Relaxed structures from a DFT study of atomic Br adsorbed on Si-terminated C54-TiSi2(111) precovered with 8.8 Br per nm²

They can include metastable forms and reference structures, such as a clean host or a free molecule. Learned potentials proposed many of the starting structures, and made any amorphous part.

A slab (Br12Si48Ti24), relaxed in rev-vdW-DF2 with the first 30 atoms held:
84
Lattice="11.8869 0 0 -3.2621 11.4608 0 0 0 22.5" pbc="T T F"
Si 0.07 2.651 6
Si 6.014 2.651 6
Si 2.945 6.471 6
Si 8.889 6.471 6
Si -0.123 10.292 6
Si 5.82 10.292 6
Si 3.042 1.896 6.934
Si 8.986 1.896 6.934
Si -0.026 5.716 6.934
Si 5.917 5.716 6.934
Si 2.849 9.536 6.934
Si 8.792 9.536 6.934
Ti 5.072 0.384 7.256
Ti 11.016 0.384 7.256
Ti 2.004 4.204 7.256
Ti 7.947 4.204 7.256
Ti -1.065 8.024 7.256
Ti 4.879 8.024 7.256
Ti -0.968 3.448 8.19
Ti 4.975 3.448 8.19
Ti 1.907 7.269 8.19
Ti 7.85 7.269 8.19
Ti -1.162 11.089 8.19
Ti 4.782 11.089 8.19
Si 1.062 1.936 8.512
Si 7.005 1.936 8.512
Si 3.937 5.757 8.512
Si 9.88 5.757 8.512
Si 0.868 9.577 8.512
Si 6.812 9.577 8.512
Si 3.958 1.238 9.431
Si 9.9 1.246 9.405
Si 0.916 5.042 9.439
Si 3.815 8.879 9.441
Si 6.864 5.024 9.462
Si -2.178 8.805 9.475
Si 2.915 3.486 9.7
Si 8.886 3.493 9.727
Si -0.163 7.287 9.747
Si 5.782 7.272 9.704
Si 2.695 11.147 9.708
Si 8.612 11.141 9.678
Si -0.036 2.716 10.496
Si 5.767 10.389 10.496
Si 5.928 2.665 10.62
Si 2.866 6.562 10.555
Si -0.126 10.4 10.597
Si 8.798 6.396 10.69
Ti 7.987 1.176 11.094
Ti 4.828 4.989 11.094
Ti 7.711 8.764 11.12
Ti 1.849 8.855 11.087
Ti 2.021 1.187 11.186
Ti -0.977 4.975 11.227
Ti 7.753 4.115 11.91
Ti 1.956 4.254 11.943
Si -2.189 10.31 11.87
Ti 4.959 0.384 12.005
Ti -1.264 7.895 12.011
Ti 4.753 7.99 11.966
Ti 10.942 0.364 12.056
Si 3.969 2.77 12.081
Si 6.782 6.438 12.093
Si 1.04 6.604 12.141
Si 3.739 10.338 12.133
Si 9.807 2.712 12.255
Si 0.226 2.532 12.835
Si 6.053 10.08 12.883
Si 3.272 6.242 13.142
Si 0.397 9.385 13.227
Si 5.976 2.949 13.312
Br 8.572 8.149 13.574
Br 2.967 0.355 13.726
Br -1.153 5.818 13.849
Br 6.487 0.044 14.24
Si 8.449 4.538 14.309
Br 11.509 0.001 14.576
Br 1.405 3.495 14.599
Br 5.399 8.594 14.627
Br 3.35 6.075 15.425
Br 0.908 8.958 15.388
Br 9.437 2.867 15.52
Br 5.338 2.995 15.517
Br 7.658 5.819 15.998

A slab (Br12Si48Ti24), relaxed in rev-vdW-DF2 with the first 30 atoms held:
84
Lattice="11.8869 0 0 -3.2621 11.4608 0 0 0 22.5" pbc="T T F"
Si 0.07 2.651 6
Si 6.014 2.651 6
Si 2.945 6.471 6
Si 8.889 6.471 6
Si -0.123 10.292 6
Si 5.82 10.292 6
Si 3.042 1.896 6.934
Si 8.986 1.896 6.934
Si -0.026 5.716 6.934
Si 5.917 5.716 6.934
Si 2.849 9.536 6.934
Si 8.792 9.536 6.934
Ti 5.072 0.384 7.256
Ti 11.016 0.384 7.256
Ti 2.004 4.204 7.256
Ti 7.947 4.204 7.256
Ti -1.065 8.024 7.256
Ti 4.879 8.024 7.256
Ti -0.968 3.448 8.19
Ti 4.975 3.448 8.19
Ti 1.907 7.269 8.19
Ti 7.85 7.269 8.19
Ti -1.162 11.089 8.19
Ti 4.782 11.089 8.19
Si 1.062 1.936 8.512
Si 7.005 1.936 8.512
Si 3.937 5.757 8.512
Si 9.88 5.757 8.512
Si 0.868 9.577 8.512
Si 6.812 9.577 8.512
Si 3.977 1.237 9.439
Si 9.93 1.218 9.425
Si 0.931 5.037 9.404
Si 6.849 5.014 9.421
Si -2.138 8.807 9.423
Si 3.816 8.894 9.424
Si 2.907 3.49 9.721
Si 8.85 3.473 9.709
Si -0.213 7.287 9.668
Si 5.796 7.28 9.712
Si 8.646 11.096 9.66
Si 2.71 11.163 9.71
Si 2.987 6.667 10.459
Si -0.013 2.693 10.564
Si 5.946 2.694 10.644
Si 8.786 6.414 10.739
Si 5.819 10.372 10.701
Si -0.107 10.396 10.788
Ti -1.005 4.964 11.039
Ti 7.752 8.731 10.974
Ti 1.965 1.172 11.062
Ti 7.973 1.168 11.06
Ti 4.851 5.003 11.063
Ti 1.816 8.846 11.154
Ti 10.963 0.336 11.926
Si 1.014 6.576 11.875
Si 3.765 10.247 11.923
Si -2.217 10.281 11.884
Ti 5.064 0.512 11.983
Ti 1.772 4.146 12.014
Ti 7.87 4.127 11.967
Ti -1.272 7.843 11.984
Ti 4.757 7.939 11.982
Si 3.89 2.747 12.08
Si 9.983 2.656 12.216
Si 6.757 6.393 12.16
Si 3.192 6.164 12.908
Si 0.457 2.218 13.104
Si 5.826 3.327 13.229
Si 7.003 9.019 13.322
Si 8.538 7.144 13.502
Br 7.313 0.419 13.642
Br -0.572 5.766 13.626
Si 1.114 9.414 13.56
Br 8.962 3.47 14.316
Br -1.262 9.225 14.29
Br 4.094 0.199 14.435
Br 7.293 11.053 14.459
Br 5.185 8.293 14.592
Br 2.562 4.697 14.653
Br 0.685 2 15.405
Br 5.665 3.396 15.52
Br 1.864 8.449 15.492
Br 8.525 6.805 15.791

A slab (Br12Si48Ti24), relaxed in rev-vdW-DF2 with the first 30 atoms held:
84
Lattice="11.8869 0 0 -3.2621 11.4608 0 0 0 22.5" pbc="T T F"
Si 0.07 2.651 6
Si 6.014 2.651 6
Si 2.945 6.471 6
Si 8.889 6.471 6
Si -0.123 10.292 6
Si 5.82 10.292 6
Si 3.042 1.896 6.934
Si 8.986 1.896 6.934
Si -0.026 5.716 6.934
Si 5.917 5.716 6.934
Si 2.849 9.536 6.934
Si 8.792 9.536 6.934
Ti 5.072 0.384 7.256
Ti 11.016 0.384 7.256
Ti 2.004 4.204 7.256
Ti 7.947 4.204 7.256
Ti -1.065 8.024 7.256
Ti 4.879 8.024 7.256
Ti -0.968 3.448 8.19
Ti 4.975 3.448 8.19
Ti 1.907 7.269 8.19
Ti 7.85 7.269 8.19
Ti -1.162 11.089 8.19
Ti 4.782 11.089 8.19
Si 1.062 1.936 8.512
Si 7.005 1.936 8.512
Si 3.937 5.757 8.512
Si 9.88 5.757 8.512
Si 0.868 9.577 8.512
Si 6.812 9.577 8.512
Si 9.912 1.243 9.407
Si 0.92 5.038 9.441
Si 3.816 8.881 9.421
Si 3.978 1.205 9.455
Si 6.875 5.026 9.477
Si -2.184 8.804 9.478
Si 2.903 3.465 9.688
Si -0.16 7.29 9.742
Si 5.786 7.292 9.71
Si 2.735 11.126 9.691
Si 8.605 11.126 9.687
Si 8.881 3.506 9.769
Si -0.046 2.719 10.494
Si 2.897 6.594 10.542
Si 5.71 10.354 10.519
Si 5.949 2.682 10.646
Si -0.194 10.332 10.579
Si 8.828 6.4 10.723
Ti 1.986 1.167 11.148
Ti 7.993 1.195 11.091
Ti 4.819 4.992 11.051
Ti 7.705 8.781 11.123
Ti 1.849 8.88 11.071
Ti -0.949 4.992 11.253
Ti 4.866 0.309 11.885
Ti 1.99 4.239 11.941
Si -2.209 10.312 11.905
Si 3.968 2.728 11.992
Si 6.779 6.47 12.047
Ti -1.224 7.921 12.011
Ti 4.741 8.019 11.975
Ti 10.945 0.371 12.074
Ti 7.731 4.095 12.059
Si 1.101 6.607 12.12
Si 3.706 10.4 12.138
Si 9.841 2.729 12.257
Si 0.248 2.549 12.837
Si 5.947 10.167 12.94
Si 3.322 6.197 13.131
Si 0.434 9.41 13.247
Si 6.576 1.5 13.288
Br 8.585 8.159 13.564
Br 3.04 0.324 13.765
Br -0.972 5.954 13.923
Br 6.007 3.684 14.182
Si 8.751 4.789 14.387
Br 11.458 0.02 14.592
Br 1.497 3.451 14.597
Br 5.401 8.571 14.628
Br 7.159 0.601 15.303
Br 1.205 8.999 15.336
Br 3.519 5.925 15.416
Br 9.762 3.126 15.594
Br 7.909 5.991 16.133

A slab (Br12Si48Ti24), relaxed in rev-vdW-DF2 with the first 30 atoms held:
84
Lattice="11.8869 0 0 -3.2621 11.4608 0 0 0 22.5" pbc="T T F"
Si 0.07 2.651 6
Si 6.014 2.651 6
Si 2.945 6.471 6
Si 8.889 6.471 6
Si -0.123 10.292 6
Si 5.82 10.292 6
Si 3.042 1.896 6.934
Si 8.986 1.896 6.934
Si -0.026 5.716 6.934
Si 5.917 5.716 6.934
Si 2.849 9.536 6.934
Si 8.792 9.536 6.934
Ti 5.072 0.384 7.256
Ti 11.016 0.384 7.256
Ti 2.004 4.204 7.256
Ti 7.947 4.204 7.256
Ti -1.065 8.024 7.256
Ti 4.879 8.024 7.256
Ti -0.968 3.448 8.19
Ti 4.975 3.448 8.19
Ti 1.907 7.269 8.19
Ti 7.85 7.269 8.19
Ti -1.162 11.089 8.19
Ti 4.782 11.089 8.19
Si 1.062 1.936 8.512
Si 7.005 1.936 8.512
Si 3.937 5.757 8.512
Si 9.88 5.757 8.512
Si 0.868 9.577 8.512
Si 6.812 9.577 8.512
Si 3.976 1.223 9.431
Si 9.936 1.229 9.449
Si 0.908 5.025 9.424
Si 6.869 5.036 9.415
Si 3.815 8.794 9.435
Si -2.147 8.858 9.431
Si 2.903 3.487 9.722
Si 8.873 3.466 9.672
Si -0.155 7.284 9.708
Si 5.768 7.275 9.728
Si 2.698 11.086 9.665
Si 8.661 11.15 9.703
Si 5.9 2.679 10.5
Si 8.839 6.578 10.501
Si -0.011 2.706 10.63
Si 2.872 6.41 10.744
Si -0.126 10.375 10.721
Si 5.825 10.397 10.76
Ti 1.818 8.741 10.997
Ti 2.015 1.179 11.076
Ti 7.908 1.188 11.084
Ti -1.1 5.013 11.076
Ti 4.993 4.958 11.162
Ti 7.744 8.823 11.186
Ti 7.806 4.207 11.817
Ti 5.022 0.372 11.922
Si -2.203 10.256 11.908
Si 3.725 10.297 11.903
Ti 10.992 0.526 11.961
Ti 1.891 4.144 11.979
Ti -1.217 7.944 11.956
Ti 4.684 7.853 12.029
Si 9.818 2.771 12.088
Si 0.813 6.418 12.136
Si 6.98 6.56 12.082
Si 3.966 2.664 12.229
Si 6.329 2.412 12.947
Si 9.175 6.132 13.045
Si -0.102 3.224 13.236
Si 1.065 9.155 13.309
Si 2.561 7.193 13.479
Si 7.005 9.53 13.548
Br 1.3 0.372 13.687
Br 5.33 5.883 13.814
Br 9.796 0.349 14.29
Br 2.975 3.498 14.328
Br 4.626 9.252 14.327
Br -0.756 8.394 14.535
Br 1.395 11.187 14.484
Br 6.667 2.569 15.225
Br 9.04 5.548 15.246
Br -0.296 3.172 15.52
Br 7.846 8.893 15.549
Br 2.437 6.89 15.77

A slab (Br13Si48Ti24), relaxed in rev-vdW-DF2 with the first 30 atoms held:
85
Lattice="11.8869 0 0 -3.2621 11.4608 0 0 0 22.5" pbc="T T F"
Si 0.07 2.651 6
Si 6.014 2.651 6
Si 2.945 6.471 6
Si 8.889 6.471 6
Si -0.123 10.292 6
Si 5.82 10.292 6
Si 3.042 1.896 6.934
Si 8.986 1.896 6.934
Si -0.026 5.716 6.934
Si 5.917 5.716 6.934
Si 2.849 9.536 6.934
Si 8.792 9.536 6.934
Ti 5.072 0.384 7.256
Ti 11.016 0.384 7.256
Ti 2.004 4.204 7.256
Ti 7.947 4.204 7.256
Ti -1.065 8.024 7.256
Ti 4.879 8.024 7.256
Ti -0.968 3.448 8.19
Ti 4.975 3.448 8.19
Ti 1.907 7.269 8.19
Ti 7.85 7.269 8.19
Ti -1.162 11.089 8.19
Ti 4.782 11.089 8.19
Si 1.062 1.936 8.512
Si 7.005 1.936 8.512
Si 3.937 5.757 8.512
Si 9.88 5.757 8.512
Si 0.868 9.577 8.512
Si 6.812 9.577 8.512
Si 3.99 1.227 9.432
Si 0.896 5.04 9.447
Si 6.839 5.027 9.44
Si -2.132 8.85 9.438
Si 3.821 8.842 9.417
Si 9.965 1.183 9.454
Si 8.808 3.444 9.699
Si 2.908 3.479 9.696
Si -0.167 7.314 9.679
Si 5.81 7.306 9.722
Si 2.692 11.109 9.684
Si 8.703 11.068 9.735
Si 2.895 6.537 10.532
Si -0.049 2.698 10.579
Si 5.891 2.683 10.636
Si 8.814 6.455 10.559
Si 5.882 10.318 10.783
Si -0.136 10.366 10.757
Ti 7.902 1.108 10.978
Ti 1.972 1.207 11.032
Ti 4.849 5.005 11.121
Ti 1.848 8.807 11.068
Ti -1.039 5.001 11.223
Ti 7.876 8.725 11.198
Si 3.757 10.201 11.85
Ti 10.983 0.378 11.95
Ti 4.976 0.472 11.911
Ti 1.809 4.209 11.887
Ti -1.179 7.932 11.943
Ti 7.807 4.131 11.978
Si 0.998 6.612 12.01
Ti 4.781 7.878 12.004
Si 9.792 2.584 12.085
Si 3.83 2.718 12.114
Si 6.836 6.439 12.102
Si -2.119 10.364 12.119
Si 3.185 6.167 13.114
Si 8.996 6.351 13.137
Si 0.673 1.959 13.228
Si 5.769 3.218 13.249
Br 7.029 0.392 13.556
Si 1.45 9.187 13.582
Br -0.074 4.302 13.673
Si 7.667 9.323 13.707
Br 0.357 11.265 14.137
Br 10.039 0.001 14.331
Br 8.81 3.105 14.265
Br -0.281 7.797 14.466
Br 5.64 8.144 14.492
Br 3.008 5.549 15.311
Br 1.26 1.8 15.427
Br 8.797 6.149 15.446
Br 5.53 3.067 15.512
Br 2.63 9.216 15.545
Br 8.978 9.512 15.578

A slab (Br13Si48Ti24), relaxed in rev-vdW-DF2 with the first 30 atoms held:
85
Lattice="11.8869 0 0 -3.2621 11.4608 0 0 0 22.5" pbc="T T F"
Si 0.07 2.651 6
Si 6.014 2.651 6
Si 2.945 6.471 6
Si 8.889 6.471 6
Si -0.123 10.292 6
Si 5.82 10.292 6
Si 3.042 1.896 6.934
Si 8.986 1.896 6.934
Si -0.026 5.716 6.934
Si 5.917 5.716 6.934
Si 2.849 9.536 6.934
Si 8.792 9.536 6.934
Ti 5.072 0.384 7.256
Ti 11.016 0.384 7.256
Ti 2.004 4.204 7.256
Ti 7.947 4.204 7.256
Ti -1.065 8.024 7.256
Ti 4.879 8.024 7.256
Ti -0.968 3.448 8.19
Ti 4.975 3.448 8.19
Ti 1.907 7.269 8.19
Ti 7.85 7.269 8.19
Ti -1.162 11.089 8.19
Ti 4.782 11.089 8.19
Si 1.062 1.936 8.512
Si 7.005 1.936 8.512
Si 3.937 5.757 8.512
Si 9.88 5.757 8.512
Si 0.868 9.577 8.512
Si 6.812 9.577 8.512
Si 3.981 1.231 9.428
Si 9.928 1.226 9.418
Si 0.913 5.041 9.405
Si 6.851 5.006 9.414
Si -2.136 8.823 9.427
Si 3.796 8.881 9.411
Si 2.898 3.474 9.69
Si 8.849 3.486 9.745
Si -0.199 7.302 9.708
Si 5.759 7.309 9.655
Si 8.645 11.093 9.65
Si 2.698 11.16 9.683
Si 2.952 6.617 10.476
Si -0.027 2.696 10.557
Si 5.958 2.686 10.621
Si 5.819 10.365 10.682
Si 8.877 6.442 10.764
Si -0.109 10.397 10.805
Ti 1.957 1.169 11.012
Ti 7.977 1.168 11.047
Ti 4.832 4.961 11.033
Ti 7.752 8.734 11.011
Ti -0.98 4.969 11.128
Ti 1.799 8.81 11.09
Si 3.739 10.225 11.845
Ti 10.936 0.357 11.893
Si 6.74 6.446 11.869
Si 1.017 6.533 11.929
Si -2.229 10.323 11.925
Ti 5.081 0.496 11.956
Si 3.872 2.681 12.04
Ti 1.819 4.129 11.971
Ti 7.822 4.125 12.042
Ti 4.755 7.943 11.976
Ti -1.198 7.941 12.056
Si 9.976 2.668 12.252
Si 3.208 6.126 12.924
Si 0.498 2.212 13.057
Si 5.826 3.083 13.222
Si 7.003 9.183 13.377
Si 1.374 9.246 13.48
Br 7.322 0.382 13.564
Br -0.77 5.875 13.719
Si 8.821 7.83 14.022
Br 7.404 5.762 14.167
Br -1.536 9.751 14.272
Br 7.128 11.238 14.444
Br 1.009 11.411 14.438
Br 9.146 3.09 14.465
Br 2.547 4.614 14.621
Br 5.111 8.412 14.575
Br 0.9 1.835 15.326
Br 5.582 3.032 15.527
Br 1.677 8.191 15.473
Br 9.075 7.562 16.326

A slab (Br13Si48Ti24), relaxed in rev-vdW-DF2 with the first 30 atoms held:
85
Lattice="11.8869 0 0 -3.2621 11.4608 0 0 0 22.5" pbc="T T F"
Si 0.07 2.651 6
Si 6.014 2.651 6
Si 2.945 6.471 6
Si 8.889 6.471 6
Si -0.123 10.292 6
Si 5.82 10.292 6
Si 3.042 1.896 6.934
Si 8.986 1.896 6.934
Si -0.026 5.716 6.934
Si 5.917 5.716 6.934
Si 2.849 9.536 6.934
Si 8.792 9.536 6.934
Ti 5.072 0.384 7.256
Ti 11.016 0.384 7.256
Ti 2.004 4.204 7.256
Ti 7.947 4.204 7.256
Ti -1.065 8.024 7.256
Ti 4.879 8.024 7.256
Ti -0.968 3.448 8.19
Ti 4.975 3.448 8.19
Ti 1.907 7.269 8.19
Ti 7.85 7.269 8.19
Ti -1.162 11.089 8.19
Ti 4.782 11.089 8.19
Si 1.062 1.936 8.512
Si 7.005 1.936 8.512
Si 3.937 5.757 8.512
Si 9.88 5.757 8.512
Si 0.868 9.577 8.512
Si 6.812 9.577 8.512
Si 9.921 1.192 9.412
Si 6.88 5.016 9.419
Si 0.946 5.068 9.447
Si -2.119 8.792 9.447
Si 3.827 8.829 9.426
Si 3.958 1.185 9.473
Si 2.879 3.521 9.648
Si 8.821 3.45 9.656
Si 5.774 7.247 9.705
Si 2.683 11.124 9.691
Si 8.611 11.092 9.692
Si -0.11 7.298 9.78
Si 0.068 2.737 10.525
Si 2.786 6.473 10.623
Si 5.706 10.301 10.612
Si 6.059 2.675 10.741
Si 8.821 6.496 10.733
Si -0.206 10.281 10.655
Ti -1.085 4.936 10.9
Ti 7.683 8.758 10.888
Ti 1.839 8.867 10.973
Ti 8.041 1.16 11.06
Ti 4.92 5.003 11.087
Ti 1.963 1.116 11.218
Si 3.87 2.777 11.789
Ti 7.972 4.222 11.931
Ti 4.763 8.017 11.936
Si -2.269 10.163 11.889
Ti 4.867 0.369 11.965
Ti 1.789 4.214 11.965
Ti -1.178 7.855 12.007
Si 3.723 10.42 11.995
Ti 10.814 0.178 12.094
Si 10.003 2.694 12.085
Si 6.86 6.534 12.159
Si 2.053 7.281 12.796
Si 0.307 2.279 13.081
Si 3.705 5.716 13.107
Br -0.233 5.603 13.182
Si 5.902 4.224 13.414
Si 7.344 8.941 13.369
Si 1.528 9.584 13.528
Br 2.777 0.422 13.63
Br 8.63 0.356 13.57
Si 8.756 7.063 13.595
Br 5.609 1.901 14.145
Br 8.927 3.611 14.243
Br 5.361 8.491 14.522
Br -0.447 8.712 14.497
Br 2.614 4.295 14.593
Br 8.256 10.671 14.678
Br 0.201 2.332 15.432
Br 5.911 5.036 15.544
Br 2.527 10.029 15.539
Br 8.958 6.801 15.881

A slab (Br13Si48Ti24), relaxed in rev-vdW-DF2 with the first 30 atoms held:
85
Lattice="11.8869 0 0 -3.2621 11.4608 0 0 0 22.5" pbc="T T F"
Si 0.07 2.651 6
Si 6.014 2.651 6
Si 2.945 6.471 6
Si 8.889 6.471 6
Si -0.123 10.292 6
Si 5.82 10.292 6
Si 3.042 1.896 6.934
Si 8.986 1.896 6.934
Si -0.026 5.716 6.934
Si 5.917 5.716 6.934
Si 2.849 9.536 6.934
Si 8.792 9.536 6.934
Ti 5.072 0.384 7.256
Ti 11.016 0.384 7.256
Ti 2.004 4.204 7.256
Ti 7.947 4.204 7.256
Ti -1.065 8.024 7.256
Ti 4.879 8.024 7.256
Ti -0.968 3.448 8.19
Ti 4.975 3.448 8.19
Ti 1.907 7.269 8.19
Ti 7.85 7.269 8.19
Ti -1.162 11.089 8.19
Ti 4.782 11.089 8.19
Si 1.062 1.936 8.512
Si 7.005 1.936 8.512
Si 3.937 5.757 8.512
Si 9.88 5.757 8.512
Si 0.868 9.577 8.512
Si 6.812 9.577 8.512
Si 3.991 1.242 9.415
Si 9.925 1.182 9.423
Si 6.824 5.073 9.435
Si -2.174 8.863 9.417
Si 3.776 8.874 9.418
Si 0.881 5.02 9.458
Si 8.776 3.507 9.639
Si 2.87 3.481 9.686
Si -0.176 7.324 9.656
Si 5.791 7.335 9.743
Si 2.706 11.124 9.672
Si 8.651 11.125 9.746
Si 5.962 2.734 10.547
Si -0.118 10.394 10.537
Si 2.953 6.546 10.597
Si 8.818 6.481 10.561
Si 0.046 2.633 10.659
Si 5.835 10.306 10.684
Ti 7.889 1.115 10.984
Ti 2.073 1.143 11.135
Ti 1.854 8.816 11.146
Ti 7.846 8.755 11.113
Ti -1.079 4.956 11.193
Ti 4.914 5.01 11.192
Si 9.79 2.583 11.723
Ti 5.032 0.455 11.928
Si 0.908 6.511 11.868
Ti -1.157 7.949 11.939
Si 3.97 2.733 11.977
Ti 1.795 4.134 11.958
Ti 7.86 4.143 11.989
Ti 4.785 8.023 12.017
Si 3.764 10.398 11.976
Ti 10.883 0.334 12.073
Si 6.838 6.488 12.241
Si -2.12 10.316 12.181
Si 0.193 9.923 12.914
Si 9.064 6.369 13.134
Si 6 2.77 13.163
Si 3.368 5.655 13.269
Si 5.592 10.847 13.315
Br 2.753 8.107 13.636
Br 2.009 2.091 13.678
Br -0.194 4.422 13.739
Si 10.786 2.089 14.178
Br 6.077 7.739 14.294
Br 8.732 10.586 14.363
Br 8.684 3.119 14.513
Br 1.241 11.295 14.518
Br -0.393 8.126 14.566
Br 5.611 2.805 15.441
Br 3.38 5.426 15.53
Br 8.955 6.302 15.465
Br 4.998 10.977 15.524
Br -0.545 1.962 16.365

A slab (Br12Si48Ti24), relaxed in rev-vdW-DF2 with the first 30 atoms held:
84
Lattice="11.8869 0 0 -3.2621 11.4608 0 0 0 22.5" pbc="T T F"
Si 0.07 2.651 6
Si 6.014 2.651 6
Si 2.945 6.471 6
Si 8.889 6.471 6
Si -0.123 10.292 6
Si 5.82 10.292 6
Si 3.042 1.896 6.934
Si 8.986 1.896 6.934
Si -0.026 5.716 6.934
Si 5.917 5.716 6.934
Si 2.849 9.536 6.934
Si 8.792 9.536 6.934
Ti 5.072 0.384 7.256
Ti 11.016 0.384 7.256
Ti 2.004 4.204 7.256
Ti 7.947 4.204 7.256
Ti -1.065 8.024 7.256
Ti 4.879 8.024 7.256
Ti -0.968 3.448 8.19
Ti 4.975 3.448 8.19
Ti 1.907 7.269 8.19
Ti 7.85 7.269 8.19
Ti -1.162 11.089 8.19
Ti 4.782 11.089 8.19
Si 1.062 1.936 8.512
Si 7.005 1.936 8.512
Si 3.937 5.757 8.512
Si 9.88 5.757 8.512
Si 0.868 9.577 8.512
Si 6.812 9.577 8.512
Si 9.935 1.188 9.401
Si 6.889 5.015 9.426
Si -2.11 8.789 9.449
Si 3.828 8.836 9.411
Si 3.976 1.17 9.484
Si 0.934 5.063 9.456
Si 2.854 3.507 9.64
Si 8.831 3.437 9.658
Si 5.776 7.248 9.719
Si 2.723 11.1 9.724
Si 8.645 11.068 9.66
Si -0.1 7.301 9.786
Si -0.001 2.668 10.547
Si 2.793 6.492 10.626
Si 6.036 2.697 10.698
Si -0.197 10.278 10.687
Si 5.729 10.338 10.677
Si 8.819 6.484 10.755
Ti -1.1 4.905 10.924
Ti 7.678 8.755 10.887
Ti 7.998 1.175 10.986
Ti 1.876 8.897 10.986
Ti 4.927 5.018 11.098
Ti 1.948 1.107 11.231
Si 3.862 2.791 11.77
Ti 10.886 0.279 11.926
Ti 7.948 4.185 11.916
Si -2.295 10.157 11.896
Ti 4.921 0.398 11.974
Ti 1.761 4.202 11.95
Ti -1.168 7.869 12.018
Ti 4.773 8.03 11.963
Si 3.782 10.472 12.091
Si 9.931 2.617 12.18
Si 6.902 6.525 12.219
Si 1.983 7.287 12.784
Si 0.323 2.295 13.076
Si 3.65 5.733 13.082
Br -0.278 5.6 13.207
Si 7.116 9.02 13.34
Si 5.883 4.242 13.412
Si 1.586 9.639 13.523
Br 2.831 0.482 13.644
Si 8.716 7.308 13.655
Br 5.768 1.88 14.099
Br 8.906 3.511 14.265
Br 7.224 11.117 14.44
Br -0.438 8.776 14.475
Br 2.612 4.29 14.577
Br 5.217 8.358 14.56
Br 0.272 2.261 15.429
Br 5.919 5 15.555
Br 2.513 10.087 15.566
Br 8.911 6.933 15.92
